Relaxed structures: GaAs/In0.375Ga0.625As on In0.375Ga0.625As(001)

Each layer is strained to the substrate's lattice, and an alloy is one quasirandom cell.

A superlattice of the two layers (As48Ga39In9), relaxed in r2SCAN:
96
Lattice="8.2222 0 0 0 8.2222 0 0 0 33.9601" pbc="T T T"
Ga 0 4.151 0.642
Ga 0 8.178 0.637
Ga 4.111 8.176 0.645
Ga 4.111 4.153 0.675
As 2.048 4.138 2.032
As 6.174 4.138 2.032
As 2.054 8.192 2.021
As 6.169 8.192 2.021
Ga 2.053 2.053 3.376
Ga 6.169 2.053 3.376
Ga 2.053 6.167 3.427
Ga 6.17 6.167 3.427
As 0 2.053 4.763
As 4.111 2.053 4.76
As 0 6.167 4.797
As 4.111 6.166 4.793
Ga 0 0.005 6.154
Ga 4.111 0.004 6.153
Ga 0 4.104 6.155
Ga 4.111 4.104 6.153
As 2.054 0.002 7.53
As 6.168 0.002 7.53
As 2.055 4.107 7.534
As 6.167 4.107 7.534
Ga 2.054 2.052 8.908
Ga 6.169 2.052 8.908
Ga 2.054 6.168 8.909
Ga 6.169 6.168 8.909
As 4.111 2.046 10.275
As 0 2.053 10.287
As 0 6.167 10.297
As 4.111 6.174 10.285
Ga 4.111 4.103 11.634
Ga 0 0.006 11.674
Ga 4.111 0.007 11.673
Ga 0 4.102 11.669
As 2.075 4.097 13.023
As 6.148 4.097 13.023
As 2.056 0.012 13.055
As 6.167 0.012 13.055
Ga 2.07 2.069 14.445
Ga 6.152 2.069 14.445
Ga 2.069 6.152 14.387
Ga 6.153 6.152 14.387
As 0 6.094 15.714
As 0 2.138 15.799
As 4.111 6.167 15.776
As 4.111 2.049 15.864
Ga 0 4.158 17.195
Ga 4.111 4.151 17.195
Ga 4.111 8.175 17.218
In 0 8.189 17.264
As 2.059 4.202 18.574
As 6.164 4.202 18.574
As 2.176 8.122 18.707
As 6.047 8.122 18.707
In 2.1 2.093 20.12
In 6.123 2.093 20.12
Ga 2.095 6.119 20.115
Ga 6.127 6.119 20.115
As 0 6.157 21.446
As 0 2.046 21.624
As 4.111 6.054 21.574
As 4.111 2.162 21.753
In 0 4.149 23.128
Ga 4.111 4.15 23.142
In 0 8.169 23.133
In 4.111 8.179 23.137
As 2.158 4.13 24.621
As 6.064 4.13 24.621
As 2.056 8.216 24.737
As 6.166 8.216 24.737
Ga 2.091 6.137 26.041
Ga 6.131 6.137 26.041
Ga 2.092 2.098 26.051
Ga 6.13 2.098 26.051
As 0 6.063 27.334
As 0 2.176 27.385
As 4.111 2.061 27.506
As 4.111 6.165 27.454
Ga 0 4.155 28.844
In 0 8.202 28.819
Ga 4.111 4.147 28.865
Ga 4.111 8.188 28.866
As 2.051 4.203 30.235
As 6.171 4.203 30.235
As 2.14 8.134 30.31
As 6.083 8.134 30.31
Ga 2.07 6.149 31.744
Ga 6.152 6.149 31.744
In 2.072 2.077 31.757
In 6.151 2.077 31.757
As 0 6.164 33.135
As 4.111 6.145 33.164
As 0 2.055 33.319
As 4.111 2.068 33.353
